Relaxed surfaces of Co2Pt3 (P-3m1)

Miller indices refer to the conventional cell with roughly a = 2.7 Å, c = 10.9 Å. A slab's termination, or an adsorbate's site, needn't be the most stable one. Unless it was free, the lattice is the bulk crystal's, which may come from another functional.

A (0001) slab (4 Co and 6 Pt atoms), relaxed in r2SCAN:
10
Lattice="2.7027 0 0 -1.3513 2.3406 0 0 0 33.6601" pbc="T T F"
Pt 0 1.56 7.107
Co 1.351 0.78 9.187
Pt 0 0 11.338
Co 0 1.56 13.481
Pt 1.351 0.78 15.571
Pt 0 1.56 18.089
Co 1.351 0.78 20.179
Pt 0 0 22.322
Co 0 1.56 24.473
Pt 1.351 0.78 26.553
